Relaxed point defects in Mg2SnGeP4 (I-4)

Each is one defect in a periodic cell, named by the atoms that it adds and removes. Nearby atoms may have rearranged, and its site needn't be the most stable one. Unless it was free, the lattice is the bulk crystal's, which may come from another functional.

Ti in place of one Ge atom (Ge5Mg12P24Sn6Ti), relaxed in r2SCAN:
48
Lattice="2.9134 -8.7402 -5.5427 2.9134 8.7402 -5.5427 8.7402 -2.9134 5.5427" pbc="T T T"
Mg 5.822 -2.927 -8.312
Mg 5.803 2.912 -8.279
P 4.27 -4.469 -6.996
P 7.396 -1.393 -7.018
P 4.278 1.34 -6.955
Mg 8.77 -2.932 -5.558
Sn 5.844 -0.063 -5.564
Mg 2.914 -8.733 -5.546
Sn 5.777 -5.833 -5.517
Sn 11.648 0.001 -5.538
Mg 2.916 2.936 -5.524
Mg 8.733 2.888 -5.526
P 4.436 -7.372 -4.057
P 7.19 -4.296 -4.108
P 13.041 -4.273 -4.066
P 4.47 -1.574 -4.098
P 10.299 -1.554 -4.086
P 7.189 1.463 -4.102
P 4.487 4.345 -4.118
Ge 5.831 -8.741 -2.776
Mg 8.742 -5.834 -2.784
Ge 5.833 -2.939 -2.778
Ge 11.66 -2.915 -2.761
Mg 2.913 -0.012 -2.802
Mg 8.759 -0.022 -2.764
Ti 5.829 2.904 -2.784
P 7.202 -7.379 -1.454
P 10.275 -4.272 -1.456
P 7.19 -1.566 -1.456
P 1.362 -1.53 -1.477
P 10.29 1.557 -1.459
P 10.283 -10.087 -1.447
P 4.454 -4.274 -1.438
P 4.386 1.564 -1.448
P 7.263 4.262 -1.447
Mg 11.637 -5.832 -0.006
Sn 2.92 -2.861 -0.03
Sn 8.735 -2.914 -0.002
Mg 5.813 0.015 -0.037
Sn 8.785 2.919 0.022
P 7.374 -4.456 1.449
P 10.094 -1.363 1.444
P 4.29 -1.348 1.446
P 7.383 1.372 1.429
P 10.101 -7.202 1.457
Ge 8.741 -5.826 2.761
Mg 5.837 -2.89 2.77
Ge 8.731 0 2.761

Ti in place of one Ge atom (Ge5Mg12P24Sn6Ti, charge +2), relaxed in r2SCAN:
48
Lattice="2.9134 -8.7402 -5.5427 2.9134 8.7402 -5.5427 8.7402 -2.9134 5.5427" pbc="T T T"
Ge 8.73 0.012 -8.286
Mg 5.806 2.943 -8.256
Mg 5.608 -2.727 -8.099
P 4.164 1.356 -7.102
P 4.284 -4.494 -6.968
P 7.369 -1.348 -6.972
Sn 5.667 -0.014 -5.684
Mg 8.717 -2.927 -5.563
Mg 2.943 -8.735 -5.51
Sn 5.738 -5.819 -5.405
P 6.707 2.058 -4.59
P 5.118 3.627 -4.418
P 10.273 -1.552 -4.179
P 7.205 -4.269 -4.095
P 12.994 -4.251 -4.098
P 4.451 -1.504 -4.105
P 4.408 -7.378 -3.988
Mg 8.72 -5.832 -2.761
Ge 11.562 -2.932 -2.825
Ge 5.88 -2.839 -2.843
Mg 2.86 -0.062 -2.718
Mg 8.969 -0.161 -2.613
Ti 5.978 2.665 -2.391
P 10.235 -4.26 -1.455
P 4.556 -4.221 -1.548
P 7.172 -1.467 -1.451
P 10.335 -10.082 -1.404
P 7.216 -7.406 -1.429
P 1.368 -1.626 -1.351
P 10.289 1.595 -1.427
P 7.287 4.312 -1.4
P 4.285 1.495 -1.293
Mg 5.952 -5.718 -0.092
Sn 8.782 -8.728 0.012
Mg 11.626 -5.808 -0.008
Sn 3.067 -2.926 -0.038
Sn 8.739 -2.869 0.006
Mg 11.63 -0.052 -0.005
Mg 5.765 -0.038 0.096
Sn 8.751 2.898 0.074
P 10.118 -7.183 1.472
P 7.401 -4.419 1.486
P 10.116 -1.371 1.493
P 7.368 1.357 1.478
P 4.261 -1.421 1.561
Ge 8.767 -5.818 2.773
Mg 5.906 -2.877 2.839
Ge 8.742 -0.005 2.78

Ti in place of one Ge atom (Ge5Mg12P24Sn6Ti, charge -2, atomic moments summing to 1.4 μB), relaxed in r2SCAN:
48
Lattice="2.9134 -8.7402 -5.5427 2.9134 8.7402 -5.5427 8.7402 -2.9134 5.5427" pbc="T T T"
Mg 5.825 -0.012 -11.063
Mg 5.849 -2.983 -8.3
Ge 8.74 -0.04 -8.321
Mg 5.785 2.928 -8.245
P 4.277 -4.499 -6.963
P 7.413 -1.437 -7.014
P 4.275 1.336 -6.939
Sn 5.918 -0.028 -5.567
Mg 8.718 2.883 -5.582
Sn 5.793 -5.916 -5.507
Mg 8.792 -2.944 -5.529
Sn 11.64 -0.007 -5.54
Mg 2.918 2.963 -5.541
P 7.171 -4.302 -4.118
P 4.483 -1.544 -4.136
P 10.295 -1.536 -4.057
P 7.235 1.495 -4.134
P 4.45 4.328 -4.137
P 4.401 -7.381 -4
P 13.077 -4.299 -4.007
Mg 8.743 -5.833 -2.819
Ge 5.828 -2.917 -2.796
Ge 11.672 -2.914 -2.755
Mg 2.944 0.01 -2.807
Mg 8.741 0.023 -2.79
Ti 5.844 2.921 -2.763
Mg 8.722 5.83 -2.758
P 7.218 -7.391 -1.486
P 10.26 -4.277 -1.461
P 4.441 -4.237 -1.452
P 1.349 -1.488 -1.524
P 7.201 -1.537 -1.468
P 10.276 1.569 -1.461
P 10.282 -10.113 -1.439
P 4.396 1.52 -1.433
P 7.285 4.297 -1.393
Mg 11.646 -5.829 -0.01
Sn 2.84 -2.881 -0.039
Sn 8.728 -2.896 -0.014
Mg 5.799 0.013 -0.025
Sn 8.794 2.96 0.039
P 7.349 -4.445 1.414
P 4.275 -1.38 1.426
P 10.103 -1.356 1.433
P 7.406 1.366 1.434
P 10.09 -7.192 1.454
Ge 8.712 -5.804 2.752
Ge 8.739 -0.007 2.775

Ti in place of one Ge atom (Ge5Mg12P24Sn6Ti, charge -1, atomic moments summing to 0.8 μB), relaxed in r2SCAN:
48
Lattice="2.9134 -8.7402 -5.5427 2.9134 8.7402 -5.5427 8.7402 -2.9134 5.5427" pbc="T T T"
Mg 5.826 -0.002 -11.075
Mg 5.836 -2.968 -8.315
Ge 8.736 -0.024 -8.315
Mg 5.786 2.909 -8.247
P 4.268 -4.488 -6.983
P 7.4 -1.428 -7.023
P 4.273 1.318 -6.934
Sn 5.878 -0.073 -5.559
Sn 5.772 -5.886 -5.513
Mg 8.782 -2.946 -5.546
Sn 11.642 -0.006 -5.534
Mg 2.92 2.947 -5.529
Mg 8.713 2.873 -5.535
P 7.175 -4.306 -4.116
P 4.468 -1.58 -4.108
P 10.299 -1.555 -4.066
P 7.2 1.456 -4.116
P 4.472 4.338 -4.139
P 4.409 -7.38 -4.018
P 13.06 -4.29 -4.039
Mg 8.735 -5.844 -2.803
Ge 5.825 -2.947 -2.785
Ge 11.668 -2.927 -2.755
Mg 2.933 0.003 -2.805
Mg 8.749 -0.007 -2.774
Ti 5.828 2.902 -2.781
Mg 8.729 5.833 -2.758
P 7.2 -7.39 -1.46
P 10.266 -4.285 -1.459
P 7.187 -1.568 -1.464
P 1.356 -1.507 -1.506
P 10.288 1.558 -1.46
P 10.279 -10.099 -1.443
P 4.444 -4.261 -1.434
P 4.384 1.534 -1.42
P 7.269 4.272 -1.417
Mg 11.637 -5.843 -0.007
Sn 2.883 -2.859 -0.029
Sn 8.728 -2.915 -0.008
Mg 5.801 0.006 -0.031
Sn 8.787 2.939 0.022
P 7.36 -4.457 1.435
P 4.285 -1.36 1.446
P 10.093 -1.362 1.435
P 7.392 1.365 1.424
P 10.094 -7.203 1.463
Ge 8.726 -5.817 2.758
Ge 8.729 -0.004 2.764

Ti in place of one Ge atom (Ge5Mg12P24Sn6Ti, charge +1, atomic moments summing to 0.7 μB), loosely relaxed in r2SCAN:
48
Lattice="2.9134 -8.7402 -5.5427 2.9134 8.7402 -5.5427 8.7402 -2.9134 5.5427" pbc="T T T"
Mg 5.853 -0.003 -11.046
Mg 5.806 2.936 -8.259
Mg 5.63 -2.747 -8.178
P 4.163 1.362 -7.096
P 4.299 -4.49 -6.992
P 7.376 -1.369 -7.017
Sn 5.685 -0.025 -5.715
Mg 8.743 -2.875 -5.528
Sn 11.666 0.004 -5.508
Mg 2.914 2.851 -5.508
Sn 5.773 -5.83 -5.448
P 6.734 2.01 -4.588
P 5.128 3.597 -4.369
P 7.217 -4.274 -4.114
P 12.948 -4.197 -4.077
P 4.468 -1.507 -4.113
P 10.175 -1.424 -4.076
P 4.423 -7.369 -4.009
Ge 5.83 -8.737 -2.771
Mg 8.73 -5.841 -2.779
Ge 5.887 -2.857 -2.846
Ge 11.502 -2.877 -2.805
Mg 2.869 -0.089 -2.695
Mg 8.658 0.147 -2.693
Ge 11.68 2.906 -2.746
Ti 6.15 2.551 -2.318
P 4.555 -4.232 -1.561
P 7.188 -1.509 -1.451
P 10.328 -10.079 -1.388
P 7.218 -7.409 -1.443
P 10.239 -4.274 -1.447
P 10.307 1.574 -1.397
P 7.293 4.37 -1.366
P 1.378 -1.651 -1.325
P 4.306 1.473 -1.313
Mg 5.938 -5.727 -0.105
Mg 11.653 -5.816 -0.014
Sn 3.057 -3.001 -0.008
Sn 8.739 -2.889 0.006
Mg 5.779 -0.056 0.057
Sn 8.759 2.929 0.052
P 10.121 -7.18 1.464
P 7.398 -4.44 1.494
P 4.273 -1.431 1.533
P 10.111 -1.4 1.511
P 7.379 1.354 1.453
Mg 5.911 -2.876 2.838
Ge 8.736 -0.007 2.779

Al in place of one Sn atom (AlGe6Mg12P24Sn5, charge +1), relaxed in r2SCAN:
48
Lattice="2.9134 -8.7402 -5.5427 2.9134 8.7402 -5.5427 8.7402 -2.9134 5.5427" pbc="T T T"
Mg 5.855 -2.951 -8.418
Ge 8.71 -0.026 -8.345
Mg 5.8 2.931 -8.316
P 7.332 -1.379 -7.071
P 4.278 1.314 -7.069
P 4.326 -4.406 -6.963
Al 5.792 -0.045 -6.005
Mg 8.724 -2.963 -5.683
Sn 5.836 5.823 -5.52
Sn 5.778 -5.744 -5.416
P 13.003 -4.32 -4.164
P 10.283 -1.596 -4.212
P 4.469 4.185 -4.174
P 4.431 -7.356 -4.063
P 7.221 -4.2 -4.052
P 5.032 -0.886 -3.87
P 6.537 0.81 -3.904
Ge 11.659 -2.915 -2.863
Mg 8.753 -0.116 -2.833
Ge 11.645 2.884 -2.762
Mg 8.721 5.822 -2.752
Mg 8.736 -5.803 -2.744
Ge 5.996 -2.767 -2.683
Mg 2.905 0.068 -2.651
Ge 5.663 2.766 -2.741
P 7.166 4.141 -1.57
P 10.296 -10.083 -1.458
P 7.18 -7.416 -1.462
P 4.458 -4.155 -1.541
P 10.291 -4.215 -1.454
P 10.241 1.496 -1.525
P 1.373 -1.582 -1.448
P 7.317 -1.51 -1.278
P 4.366 1.58 -1.251
Mg 5.998 -5.639 -0.219
Mg 11.587 -5.809 -0.091
Mg 11.639 -0.065 -0.088
Sn 8.759 -8.735 -0.013
Sn 8.718 2.869 -0.048
Sn 8.823 -2.904 0.112
Mg 5.843 0.024 0.082
P 10.118 -7.161 1.437
P 7.389 -4.451 1.491
P 4.279 -1.376 1.462
P 10.161 -1.328 1.527
P 7.394 1.4 1.502
Ge 8.761 0.039 2.81
Mg 8.743 -2.907 5.528

Al in place of one Sn atom (AlGe6Mg12P24Sn5, atomic moments summing to 0.5 μB), loosely relaxed in r2SCAN:
48
Lattice="2.9134 -8.7402 -5.5427 2.9134 8.7402 -5.5427 8.7402 -2.9134 5.5427" pbc="T T T"
Mg 5.832 0.008 -11.066
Mg 5.809 2.862 -8.218
Mg 5.852 -2.752 -8.063
P 4.262 -4.442 -6.974
P 4.254 1.328 -6.902
P 7.546 -0.959 -6.635
Sn 5.784 -5.806 -5.528
Mg 8.736 -2.887 -5.488
Al 5.418 -0.111 -5.535
Sn 5.793 5.853 -5.518
P 7.49 0.625 -4.999
P 4.463 -7.355 -4.064
P 7.134 -4.244 -4.101
P 4.355 -1.577 -4.107
P 10.354 -1.586 -4.106
P 13.077 -4.264 -4.008
P 4.403 4.406 -3.981
Mg 8.802 -5.738 -2.873
Mg 8.723 -0.113 -2.876
Ge 5.919 -8.651 -2.787
Ge 5.745 -2.898 -2.777
Mg 2.867 -0.001 -2.775
Ge 11.629 2.885 -2.793
Ge 11.669 -2.89 -2.73
Ge 5.793 3.022 -2.683
P 7.379 -7.331 -1.557
P 10.311 -10.099 -1.455
P 7.131 -1.533 -1.466
P 10.216 1.528 -1.513
P 4.427 -4.277 -1.396
P 10.253 -4.239 -1.45
P 1.322 -1.567 -1.446
P 4.418 1.579 -1.444
P 7.238 4.326 -1.365
Mg 5.84 -5.959 -0.122
Sn 8.764 -8.749 -0.01
Mg 11.555 -5.853 0.011
Sn 8.67 -2.909 -0.011
Mg 5.804 0.041 0.001
Mg 11.621 0.052 0.03
Sn 8.812 2.928 0.039
P 7.319 -4.523 1.416
P 10.063 -1.372 1.438
P 7.404 1.392 1.426
P 10.102 -7.25 1.494
P 4.281 -1.359 1.456
Mg 5.844 -2.909 2.767
Ge 8.741 0.017 2.759

Al in place of one Sn atom (AlGe12Mg24P48Sn11, charge -1), relaxed in r2SCAN:
96
Lattice="-8.7402 -8.7402 -5.5427 8.7402 -8.7402 -5.5427 5.8268 -5.8268 11.0854" pbc="T T T"
P 1.545 -16.103 -9.616
Mg -0.036 -14.611 -8.247
P -4.276 -13.012 -6.981
P 1.547 -13.017 -6.987
P 1.481 -18.747 -6.897
Mg -2.872 -14.592 -5.567
Mg 2.882 -14.606 -5.517
Sn -5.825 -11.652 -5.527
Sn -0.005 -11.654 -5.545
Sn 5.828 -11.65 -5.53
Mg -2.922 -8.741 -5.528
Mg 8.74 -8.741 -5.525
P 1.267 -15.995 -4.186
P 4.458 -19.026 -4.099
P -1.36 -13.188 -4.087
P 4.462 -13.209 -4.098
P -4.485 -10.098 -4.073
P 1.359 -10.102 -4.1
P 7.185 -10.113 -4.077
P -1.354 -7.357 -4.1
P 4.486 -7.374 -4.081
Mg 2.861 -17.449 -2.836
Ge 0.021 -14.599 -2.813
Ge 5.826 -14.564 -2.764
Mg -2.92 -11.65 -2.772
Mg 2.913 -11.655 -2.774
Ge 0.001 -8.732 -2.774
Mg -2.917 -5.821 -2.772
Mg 2.924 -5.825 -2.773
Mg 8.767 -11.602 -2.704
Ge -5.867 -8.755 -2.726
Ge 5.862 -8.718 -2.727
P -1.373 -15.929 -1.47
P 4.446 -15.941 -1.469
P 1.362 -13.217 -1.468
P -1.367 -10.093 -1.452
P 4.453 -10.101 -1.456
P -4.455 -7.374 -1.457
P 4.464 -21.752 -1.444
P 7.189 -13.199 -1.444
P 7.254 -7.468 -1.357
P 1.368 -7.372 -1.448
P -1.369 -4.269 -1.449
Sn 2.908 -20.387 0.001
Mg 0.002 -17.477 -0.018
Mg 5.814 -17.485 0.001
Sn -2.909 -14.569 -0.018
Sn 2.914 -14.565 -0.018
Sn 8.739 -14.558 0
Mg 0.002 -11.661 -0.011
Mg 5.857 -11.611 0.027
Mg 11.613 -11.624 -0.026
Sn -2.922 -8.738 -0.003
Sn 2.921 -8.738 -0.004
Al 8.737 -8.737 0
Mg 0.001 -5.817 0.012
P 1.556 -16.108 1.443
P 7.379 -16.111 1.445
P -1.558 -13.024 1.446
P 4.274 -13.018 1.436
P 1.552 -10.283 1.443
P 7.473 -10.223 1.357
P 4.277 -7.188 1.442
P 4.278 -18.861 1.468
P 10.102 -13.025 1.454
P -1.559 -7.196 1.45
P 1.541 -4.439 1.472
Ge 8.724 -11.615 2.731
Mg 5.876 -8.768 2.701
Ge 2.913 -17.478 2.773
Ge 8.735 -17.478 2.777
Mg 0.002 -14.565 2.77
Mg 5.83 -14.557 2.771
Mg 11.656 -14.562 2.772
Ge 2.916 -11.651 2.765
Ge -2.918 -11.649 2.768
Mg -0.001 -8.74 2.77
Ge 2.914 -5.824 2.767
P 4.279 -16.11 4.092
P 10.112 -16.118 4.095
P 1.548 -13.01 4.096
P 7.387 -13.001 4.08
P -1.544 -10.295 4.093
P 4.295 -10.282 4.068
P 10.116 -10.29 4.079
P 1.544 -7.184 4.092
P 4.271 -4.461 4.096
Mg 8.751 -14.55 5.545
Sn 5.835 -11.648 5.523
Mg 2.922 -8.74 5.534
Sn -0.009 -11.661 5.553
P 1.356 -10.101 6.987
P 7.191 -10.107 6.989
P 4.472 -7.366 6.99
Ge 5.831 -8.738 8.314
P 7.199 -7.378 9.639

Li in place of one Mg atom (Ge6LiMg11P24Sn6, charge +1), loosely relaxed in r2SCAN:
48
Lattice="2.9134 -8.7402 -5.5427 2.9134 8.7402 -5.5427 8.7402 -2.9134 5.5427" pbc="T T T"
Mg 5.921 -2.902 -8.452
P 4.335 -4.349 -7.022
P 7.326 -1.327 -6.994
P 4.335 1.387 -6.98
Li 3.059 -8.275 -5.776
Mg 8.706 -2.982 -5.653
Sn 5.84 -5.716 -5.496
Mg 2.967 -2.849 -5.529
Sn 5.743 -0.077 -5.454
Mg 8.697 2.898 -5.539
Sn 5.809 5.751 -5.406
P 10.363 -1.621 -4.261
P 4.471 -7.317 -4.142
P 7.171 1.463 -4.112
P 7.171 -4.155 -4.047
P 4.507 4.144 -4.021
P 4.333 -1.496 -3.895
Mg 8.625 -0.217 -2.916
Ge 5.785 -8.672 -2.778
Mg 2.938 -5.804 -2.837
Mg 8.758 -5.731 -2.829
Ge 11.558 2.743 -2.79
Ge 5.772 -2.887 -2.672
Ge 5.86 2.795 -2.72
Mg 8.74 5.854 -2.743
Ge 11.397 -2.559 -2.499
Mg 2.742 0.029 -2.461
P 10.234 1.235 -1.66
P 10.269 -9.981 -1.531
P 7.193 -7.299 -1.496
P 7.254 4.201 -1.481
P 4.39 -4.271 -1.411
P 10.272 -4.203 -1.402
P 7.16 -1.554 -1.342
P 4.448 1.558 -1.324
P 0.926 -1.799 -1.043
Sn 8.958 2.815 -0.232
Sn 8.773 -8.641 -0.078
Sn 8.69 -2.902 0.129
Mg 11.616 -0.019 0.061
Mg 5.87 0.074 0.139
P 10.968 4.197 0.527
P 10.14 -7.158 1.415
P 7.528 1.557 1.424
P 7.337 -4.512 1.502
P 4.238 -1.352 1.5
P 10.094 -1.383 1.566
Ge 8.749 0.119 2.776

Li in place of one Mg atom (Ge6LiMg11P24Sn6, charge +3), loosely relaxed in r2SCAN:
48
Lattice="2.9134 -8.7402 -5.5427 2.9134 8.7402 -5.5427 8.7402 -2.9134 5.5427" pbc="T T T"
P 5.449 2.247 -8.701
Mg 5.856 -3 -8.615
Ge 9.071 -0.33 -7.951
P 4.14 1.252 -7.246
P 4.283 -4.426 -7.116
P 7.285 -1.424 -7.139
Li 5.913 2.943 -6.298
Sn 6.085 -5.493 -5.888
Sn 5.763 -0.042 -5.659
Mg 8.739 -3.003 -5.648
Mg 2.962 -3.044 -5.457
Sn 11.764 -0.106 -5.502
Mg 14.406 -2.635 -5.296
P 7.185 1.55 -4.316
P 4.557 4.213 -4.332
P 12.969 -4.349 -4.192
P 10.277 -1.657 -4.189
P 7.198 -4.319 -4.052
P 4.459 -1.521 -4.129
Mg 8.79 0.013 -2.977
Ge 11.5 -3.16 -2.87
Ge 5.859 2.875 -2.925
Mg 8.753 -5.955 -2.785
Ge 5.887 -2.792 -2.796
Mg 2.864 -0.022 -2.777
Ge 11.791 2.911 -2.623
P 10.26 1.546 -1.564
P 7.195 4.252 -1.609
P 10.358 -10.079 -1.549
P 4.537 -4.086 -1.48
P 7.311 -1.477 -1.524
P 4.491 1.537 -1.548
P 10.243 -4.431 -1.401
P 7.226 -7.412 -1.32
P 1.339 -1.405 -1.251
Sn 8.776 -2.914 -0.061
Mg 5.919 0.042 -0.064
Mg 11.582 -0.012 -0.15
Sn 8.713 2.892 -0.136
Mg 5.904 -5.678 -0.035
Sn 3.021 -2.778 -0.009
P 7.58 -4.547 1.437
P 10.17 -1.397 1.367
P 7.425 1.379 1.39
P 4.398 -1.307 1.482
P 10.302 -7.501 1.648
Ge 8.795 -0.025 2.631
Mg 5.984 -3.004 2.733

Li in place of one Mg atom (Ge6LiMg11P24Sn6, atomic moments summing to 0.5 μB), relaxed in r2SCAN:
48
Lattice="2.9134 -8.7402 -5.5427 2.9134 8.7402 -5.5427 8.7402 -2.9134 5.5427" pbc="T T T"
Mg 5.842 0.022 -11.021
Mg 5.831 -2.935 -8.318
Li 5.861 2.825 -8.32
P 4.279 1.384 -7.058
P 4.298 -4.486 -6.977
P 7.369 -1.361 -7.012
Mg 8.731 -2.916 -5.556
Sn 5.828 0.034 -5.594
Mg 2.925 2.894 -5.565
Sn 5.83 -5.859 -5.515
Mg 2.948 -2.94 -5.508
Sn 11.662 -0.02 -5.502
P 7.204 -4.289 -4.092
P 13.008 -4.302 -4.082
P 10.283 -1.572 -4.081
P 4.488 -1.515 -4.115
P 7.191 1.557 -4.118
P 4.473 4.277 -4.112
P 4.482 -7.357 -4.032
Ge 5.847 -8.771 -2.802
Mg 8.731 -5.852 -2.759
Ge 5.843 -2.909 -2.787
Mg 2.923 -0.003 -2.77
Mg 8.742 0.003 -2.793
Ge 5.824 2.908 -2.784
Mg 8.751 5.813 -2.752
Ge 11.659 -2.942 -2.749
Ge 11.631 2.924 -2.734
P 4.394 -4.257 -1.557
P 7.21 -1.556 -1.456
P 4.464 1.554 -1.45
P 7.193 4.262 -1.451
P 10.297 -10.106 -1.428
P 7.196 -7.413 -1.443
P 10.272 -4.302 -1.427
P 1.354 -1.527 -1.434
P 10.262 1.55 -1.437
Mg 5.787 -5.82 -0.071
Sn 2.919 -2.913 -0.019
Sn 8.746 -2.912 0.01
Mg 5.833 -0.006 -0.006
Sn 8.724 2.908 0.015
P 7.367 -4.475 1.418
P 4.306 -1.401 1.441
P 10.086 -7.178 1.5
P 10.107 -1.372 1.458
P 7.376 1.356 1.464
Ge 8.746 -0.007 2.783

Li in place of one Mg atom (Ge6LiMg11P24Sn6, charge +2, atomic moments summing to 0.5 μB), loosely relaxed in r2SCAN:
48
Lattice="2.9134 -8.7402 -5.5427 2.9134 8.7402 -5.5427 8.7402 -2.9134 5.5427" pbc="T T T"
Mg 5.92 -2.869 -8.416
P 4.345 -4.347 -7.011
P 7.327 -1.309 -6.98
P 4.339 1.393 -6.972
Mg 8.698 -2.977 -5.637
Sn 5.847 -5.711 -5.477
Mg 2.966 -2.845 -5.533
Mg 2.88 2.888 -5.471
Mg 8.682 2.901 -5.534
Sn 5.737 -0.068 -5.444
Sn 5.837 5.762 -5.381
P 10.36 -1.623 -4.256
P 4.456 -7.324 -4.163
P 7.161 1.475 -4.106
P 7.172 -4.153 -4.032
P 4.492 4.175 -4.012
P 4.345 -1.511 -3.903
Mg 8.613 -0.213 -2.914
Ge 5.77 -8.653 -2.764
Mg 2.941 -5.807 -2.827
Mg 8.765 -5.72 -2.821
Ge 11.557 2.72 -2.809
Mg 8.728 5.799 -2.774
Ge 5.782 -2.879 -2.661
Ge 5.845 2.794 -2.713
Ge 11.392 -2.544 -2.484
Mg 2.812 0.034 -2.503
P 10.243 1.224 -1.66
P 10.179 -9.934 -1.598
P 7.182 -7.277 -1.502
P 7.231 4.208 -1.48
P 4.389 -4.254 -1.403
P 10.278 -4.199 -1.401
P 7.166 -1.551 -1.33
P 4.449 1.564 -1.309
P 0.932 -1.812 -1.072
Li 0.218 0.512 -0.38
Sn 8.961 2.814 -0.26
Sn 8.732 -8.616 -0.054
Sn 8.699 -2.905 0.124
Mg 5.904 0.094 0.138
P 10.996 4.217 0.465
P 10.151 -7.167 1.409
P 7.545 1.577 1.433
P 7.35 -4.521 1.491
P 4.244 -1.31 1.506
P 10.097 -1.395 1.58
Ge 8.778 0.13 2.773

Li in place of one Mg atom (Ge12LiMg23P48Sn12, charge -1), relaxed in r2SCAN:
96
Lattice="-8.7402 -8.7402 -5.5427 8.7402 -8.7402 -5.5427 5.8268 -5.8268 11.0854" pbc="T T T"
P 1.527 -16.168 -9.682
Mg 0.014 -14.608 -8.358
P 1.555 -18.842 -6.999
P -4.277 -13.01 -6.986
P 1.539 -13.024 -7.011
Sn 0.004 -17.481 -5.563
Mg 2.918 -14.566 -5.552
Sn 0.003 -11.662 -5.555
Sn 5.854 -11.633 -5.521
Mg -2.922 -8.749 -5.542
Mg 2.927 -8.74 -5.542
P 4.472 -19.02 -4.094
P 1.359 -15.937 -4.099
P -1.36 -13.197 -4.094
P 4.471 -13.199 -4.099
P -4.473 -10.12 -4.091
P 1.358 -10.113 -4.099
P 7.218 -10.061 -4.14
P -1.36 -7.373 -4.098
P 4.475 -7.366 -4.092
Mg 2.912 -17.484 -2.773
Ge 0.001 -14.568 -2.773
Ge 5.827 -14.562 -2.77
Mg -2.918 -11.652 -2.772
Mg 2.919 -11.658 -2.775
Mg 8.73 -11.618 -2.812
Ge 5.842 -8.764 -2.797
Ge -5.836 -8.721 -2.791
Ge 0.001 -8.74 -2.773
Mg -2.914 -5.818 -2.772
Mg 2.926 -5.826 -2.774
P 1.37 -13.208 -1.45
P 7.208 -13.199 -1.461
P 4.459 -10.102 -1.453
P -4.452 -7.378 -1.457
P 1.368 -7.377 -1.452
P 7.19 -7.385 -1.46
P -1.372 -4.27 -1.453
P 4.513 -21.785 -1.404
P -1.364 -15.928 -1.446
P 4.46 -15.927 -1.446
P -1.364 -10.102 -1.448
Mg 5.833 -17.49 0.001
Sn 2.909 -14.573 0.006
Sn 8.747 -14.561 -0.001
Mg -5.824 -11.651 0.001
Mg -0.003 -11.659 0.009
Mg 5.831 -11.655 -0.006
Sn -2.915 -8.736 -0.003
Sn 2.917 -8.743 -0.008
Mg -0.002 -5.818 0.001
Mg 5.83 -5.833 -0.006
Sn 2.89 -2.891 -0.028
Li 0 -0.001 -0.002
P 4.268 -18.857 1.442
P 7.388 -16.111 1.447
P 4.271 -13.021 1.448
P 1.557 -10.281 1.45
P 7.389 -10.283 1.442
P 4.273 -7.2 1.449
P 1.561 -4.453 1.446
P 1.544 -16.102 1.464
P -1.56 -13.016 1.458
P 10.113 -13.032 1.46
P -1.552 -7.197 1.453
Ge 2.913 -17.488 2.764
Ge 8.75 -17.481 2.774
Mg -0.04 -14.579 2.812
Mg 5.829 -14.569 2.767
Mg 11.694 -14.556 2.81
Ge -2.936 -11.663 2.797
Ge 2.909 -11.656 2.778
Ge 8.748 -11.651 2.768
Mg -0.001 -8.743 2.78
Mg 5.833 -8.742 2.77
Ge 2.915 -5.821 2.768
P 4.282 -16.124 4.087
P 10.117 -16.126 4.096
P 1.542 -13.013 4.096
P 7.377 -13.016 4.088
P -1.537 -10.299 4.092
P 4.286 -10.294 4.091
P 10.108 -10.295 4.096
P 1.552 -7.185 4.093
P 4.288 -4.472 4.098
Sn 5.833 -11.656 5.542
Sn 11.677 -11.68 5.515
Mg 2.918 -8.741 5.549
Sn -0.024 -11.68 5.567
Mg 8.744 -8.745 5.552
Sn 5.83 -5.831 5.558
P 1.355 -10.11 6.983
P 7.186 -10.116 6.995
P 4.472 -7.38 6.998
Ge 5.85 -8.73 8.336
P 7.142 -7.352 9.679

Sc in place of one Sn atom (Ge6Mg12P24ScSn5, charge -1), relaxed in r2SCAN:
48
Lattice="2.9134 -8.7402 -5.5427 2.9134 8.7402 -5.5427 8.7402 -2.9134 5.5427" pbc="T T T"
Mg 5.847 -2.871 -8.309
Mg 5.8 2.876 -8.289
P 4.287 -4.456 -7.003
P 7.392 -1.313 -7.035
P 4.223 1.351 -7.007
Sn 5.827 -5.827 -5.554
Mg 8.675 -2.882 -5.576
Sc 5.807 -0.001 -5.553
Mg 2.923 2.919 -5.559
Mg 2.921 -2.897 -5.531
Sn 11.646 -0.002 -5.549
Mg 8.751 2.858 -5.502
P 4.48 -7.374 -4.102
P 7.187 -4.297 -4.093
P 12.993 -4.256 -4.086
P 4.493 -1.597 -4.078
P 10.236 -1.525 -4.133
P 7.155 1.566 -4.077
P 4.46 4.3 -4.089
Ge 5.859 -8.767 -2.809
Mg 8.753 -5.832 -2.791
Ge 5.796 -2.964 -2.76
Ge 11.61 -2.863 -2.794
Mg 2.948 -0.043 -2.795
Mg 8.708 0.032 -2.792
Ge 5.853 2.945 -2.776
P 10.293 -10.094 -1.456
P 7.216 -7.383 -1.476
P 10.279 -4.271 -1.466
P 7.205 -1.59 -1.469
P 4.46 1.576 -1.473
P 4.465 -4.331 -1.412
P 1.38 -1.564 -1.441
P 10.277 1.564 -1.447
P 7.185 4.312 -1.424
Mg 5.852 0.009 -0.061
Sn 2.93 -2.93 0.001
Sn 8.745 -2.921 -0.001
Mg 0.003 -0.004 0.001
Sn 8.744 2.943 -0.008
P 10.111 -7.205 1.442
P 4.323 -1.36 1.398
P 7.393 1.366 1.424
P 7.391 -4.466 1.457
P 10.118 -1.379 1.451
Ge 8.754 -5.838 2.77
Mg 5.829 -2.91 2.764
Ge 8.755 0 2.757
